Relaxed surfaces of HfPb2O4 (Pbam)

Miller indices refer to the conventional cell with roughly a = 9.0 Å, b = 8.5 Å, c = 6.4 Å. A slab's termination, or an adsorbate's site, needn't be the most stable one. Unless it was free, the lattice is the bulk crystal's, which may come from another functional.

A (010) slab (8 Hf, 32 O and 16 Pb atoms), relaxed in r2SCAN+rVV10:
56
Lattice="6.3654 0 0 0 9.2356 0 0 0 33.4157" pbc="T T F"
Pb 0 0.047 7.635
O 1.576 8.587 8.976
O 4.789 8.587 8.976
O 0 1.586 9.301
Pb 3.183 7.239 9.557
O 3.183 1.911 9.712
Hf 1.59 0.921 10.437
Hf 4.776 0.921 10.437
O 3.183 8.868 11.2
Pb 3.183 3.812 11.517
O 0 9.229 11.536
Pb 0 6.961 11.64
O 1.603 2.306 11.948
O 4.762 2.306 11.948
O 1.591 6.945 13.171
O 4.775 6.945 13.171
Pb 0 2.282 13.462
Pb 3.183 8.444 13.512
O 0 4.584 13.55
O 3.183 4.374 13.781
Hf 1.586 5.434 14.609
Hf 4.779 5.434 14.609
O 3.183 6.534 15.441
Pb 3.183 2.416 15.725
O 0 6.282 15.698
Pb 0 8.572 15.843
O 1.595 3.928 16.043
O 4.771 3.928 16.043
O 1.595 8.546 17.373
O 4.771 8.546 17.373
Pb 0 3.954 17.572
O 0 1.664 17.718
Pb 3.183 7.034 17.691
O 3.183 1.916 17.974
Hf 1.586 0.816 18.807
Hf 4.779 0.816 18.807
O 3.183 8.992 19.634
Pb 3.183 3.826 19.904
O 0 9.202 19.866
Pb 0 6.899 19.954
O 1.591 2.327 20.244
O 4.775 2.327 20.244
O 1.603 6.923 21.468
O 4.762 6.923 21.468
Pb 0 2.343 21.776
O 0 4.611 21.88
Pb 3.183 8.43 21.899
O 3.183 4.251 22.216
Hf 1.59 5.539 22.979
Hf 4.776 5.539 22.979
O 3.183 6.529 23.704
Pb 3.183 2.622 23.859
O 0 6.204 24.115
O 1.576 3.969 24.44
O 4.789 3.969 24.44
Pb 0 4.665 25.781

A (100) slab (8 Hf, 32 O and 16 Pb atoms), relaxed in r2SCAN+rVV10:
56
Lattice="6.3654 0 0 0 8.3505 0 0 0 34.9222" pbc="T T F"
Pb 3.165 5.335 6.992
O 1.581 6.08 8.292
O 4.75 6.08 8.292
O 3.165 3.863 8.727
Pb 6.348 7.468 8.804
O 6.348 3.544 9.185
Hf 1.57 4.59 9.819
Hf 4.761 4.59 9.819
O 6.348 5.914 10.549
O 3.165 5.549 10.892
Pb 6.348 1.827 11.326
Pb 3.165 7.773 11.322
O 1.56 3.371 11.47
O 4.77 3.371 11.47
O 1.572 7.548 12.844
O 4.759 7.548 12.844
Pb 3.165 3.701 12.944
Pb 6.348 6.013 12.914
O 3.165 1.452 13.4
O 6.348 1.669 13.631
Hf 1.573 0.568 14.418
Hf 4.758 0.568 14.418
O 6.348 7.792 15.227
O 3.165 8.042 15.47
Pb 6.348 3.497 15.944
O 1.565 1.956 15.968
O 4.765 1.956 15.968
Pb 3.165 5.819 16.023
Pb 3.165 1.643 17.462
O 1.566 6.131 17.518
O 4.765 6.131 17.518
Pb 6.348 7.672 17.541
O 3.165 3.867 18.017
O 6.348 3.618 18.259
Hf 1.573 4.745 19.068
Hf 4.758 4.745 19.068
O 6.348 5.846 19.855
O 3.165 5.629 20.087
Pb 3.165 7.876 20.541
Pb 6.348 1.84 20.572
O 1.571 3.376 20.643
O 4.759 3.376 20.643
O 1.562 7.548 22.018
O 4.769 7.548 22.018
Pb 3.165 3.6 22.165
Pb 6.348 6.004 22.16
O 3.165 1.378 22.597
O 6.348 1.741 22.936
Hf 1.57 0.416 23.668
Hf 4.761 0.416 23.668
O 6.348 7.722 24.303
Pb 6.348 3.294 24.68
O 3.165 8.04 24.76
O 1.581 1.907 25.195
O 4.75 1.907 25.195
Pb 3.165 1.161 26.495

A (110) slab (8 Hf, 32 O and 16 Pb atoms), relaxed in r2SCAN+rVV10:
56
Lattice="6.3654 0 0 0 12.451 0 0 0 27.5608" pbc="T T F"
Pb 0 1.691 8.305
Pb 3.183 4.528 8.301
O 1.592 3.11 8.804
O 4.774 3.11 8.804
O 0 9.051 9.145
O 3.183 9.624 9.144
Pb 0 6.284 9.454
Pb 3.183 12.394 9.455
Hf 1.591 9.338 10.316
Hf 4.774 9.338 10.316
O 0 1.746 10.62
O 3.183 4.48 10.618
O 1.591 7.253 10.591
O 4.774 7.253 10.591
O 1.59 11.425 10.589
O 4.776 11.425 10.589
O 3.183 1.77 11.003
Hf 1.591 3.113 10.952
Hf 4.774 3.113 10.952
O 0 4.456 11.001
O 3.183 9.085 11.827
O 0 9.591 11.827
Pb 3.183 6.603 11.942
Pb 0 12.074 11.943
O 1.592 3.115 12.979
O 4.773 3.115 12.979
Pb 0 8.154 13.53
Pb 3.183 10.519 13.532
Pb 3.183 1.932 14.029
Pb 0 4.297 14.031
O 1.592 9.336 14.582
O 4.773 9.336 14.582
Pb 0 0.377 15.618
Pb 3.183 5.848 15.618
O 0 2.86 15.734
O 3.183 3.366 15.734
O 0 7.995 16.56
Hf 1.591 9.338 16.609
Hf 4.774 9.338 16.609
O 3.183 10.681 16.558
O 3.183 7.971 16.943
O 0 10.705 16.94
O 1.59 1.026 16.972
O 4.776 1.026 16.972
O 1.591 5.198 16.969
O 4.774 5.198 16.969
Hf 1.591 3.113 17.245
Hf 4.774 3.113 17.245
Pb 3.183 0.057 18.106
Pb 0 6.167 18.107
O 3.183 2.827 18.417
O 0 3.4 18.416
O 1.592 9.341 18.757
O 4.774 9.341 18.757
Pb 3.183 7.923 19.26
Pb 0 10.76 19.256
